Relaxed crystal structures

La3BiSe3 (R3c), relaxed in r2SCAN+rVV10:
{"group": "R3c", "cell": {"a": 13.007, "c": 8.154}, "sites": [["Bi", "6a", 0, 0, 0.15], ["La", "18b", 0.8293, 0.0447, 0.4107], ["Se", "18b", 0.2178, 0.9326, 0.2784]]}

La3BiSe3 (Cc), relaxed in r2SCAN+rVV10:
{"group": "Cc", "cell": {"a": 9.29, "b": 13.251, "c": 7.968, "beta": 125.47}, "sites": [["La", "4a", 0, 0.0652, 0], ["La", "4a", 0.0473, 0.3701, 0.8714], ["La", "4a", 0.3564, 0.1859, 0.7394], ["Bi", "4a", 0.2234, 0.4233, 0.6197], ["Se", "4a", 0.2008, 0.2497, 0.2679], ["Se", "4a", 0.3002, 0.0022, 0.4719], ["Se", "4a", 0.4807, 0.3243, 0.126]]}

Ac3BiSe3 (R3c), relaxed in r2SCAN+rVV10:
{"group": "R3c", "cell": {"a": 13.432, "c": 8.439}, "sites": [["Bi", "6a", 0, 0, 0.152], ["Ac", "18b", 0.8302, 0.0443, 0.4121], ["Se", "18b", 0.2189, 0.9327, 0.2797]]}

PbLa3Se3 (C2), relaxed in r2SCAN+rVV10:
{"group": "C2", "cell": {"a": 13.409, "b": 9.356, "c": 9.004, "beta": 135.43}, "sites": [["Pb", "4c", 0.0691, 0.075, 0.2213], ["Se", "4c", 0.0772, 0.4223, 0.4064], ["Se", "4c", 0.3223, 0.326, 0.2505], ["Se", "4c", 0.1789, 0.6731, 0.1083], ["La", "4c", 0.384, 0.2434, 0.6319], ["La", "4c", 0.2659, -0.0064, 0.1318], ["La", "2a", 0, 0.3823, 0], ["La", "2b", 0, 0.1228, 0.5]]}

Ac3BiSe3 (C2), relaxed in r2SCAN+rVV10:
{"group": "C2", "cell": {"a": 13.683, "b": 9.58, "c": 9.562, "beta": 135.43}, "sites": [["Bi", "4c", 0.0798, 0.075, 0.2503], ["Se", "4c", 0.0715, 0.4219, 0.3987], ["Se", "4c", 0.3242, 0.3211, 0.2491], ["Se", "4c", 0.1752, 0.6723, 0.1014], ["Ac", "4c", 0.3795, 0.2446, 0.6281], ["Ac", "4c", 0.2574, -0.0058, 0.1303], ["Ac", "2a", 0, 0.379, 0], ["Ac", "2b", 0, 0.1226, 0.5]]}

La3BiSe3 (C2), relaxed in r2SCAN+rVV10:
{"group": "C2", "cell": {"a": 13.245, "b": 9.272, "c": 9.249, "beta": 135.43}, "sites": [["Bi", "4c", 0.0783, 0.075, 0.2474], ["Se", "4c", 0.0736, 0.4213, 0.4003], ["Se", "4c", 0.3237, 0.3211, 0.249], ["Se", "4c", 0.1757, 0.6733, 0.1027], ["La", "4c", 0.3793, 0.2446, 0.6276], ["La", "4c", 0.26, -0.0064, 0.132], ["La", "2a", 0, 0.3807, 0], ["La", "2b", 0, 0.1216, 0.5]]}

La3BiSe3 (P4/nmm), relaxed in r2SCAN+rVV10:
{"group": "P4/nmm", "origin": 2, "cell": {"a": 4.328, "c": 21.574}, "sites": [["Bi", "2a", 0.75, 0.25, 0], ["La", "2c", 0.25, 0.25, 0.1263], ["Se", "2c", 0.25, 0.25, 0.2828], ["La", "2c", 0.25, 0.25, 0.4296], ["Se", "2c", 0.25, 0.25, 0.5692], ["La", "2c", 0.25, 0.25, 0.7083], ["Se", "2c", 0.25, 0.25, 0.8448]]}
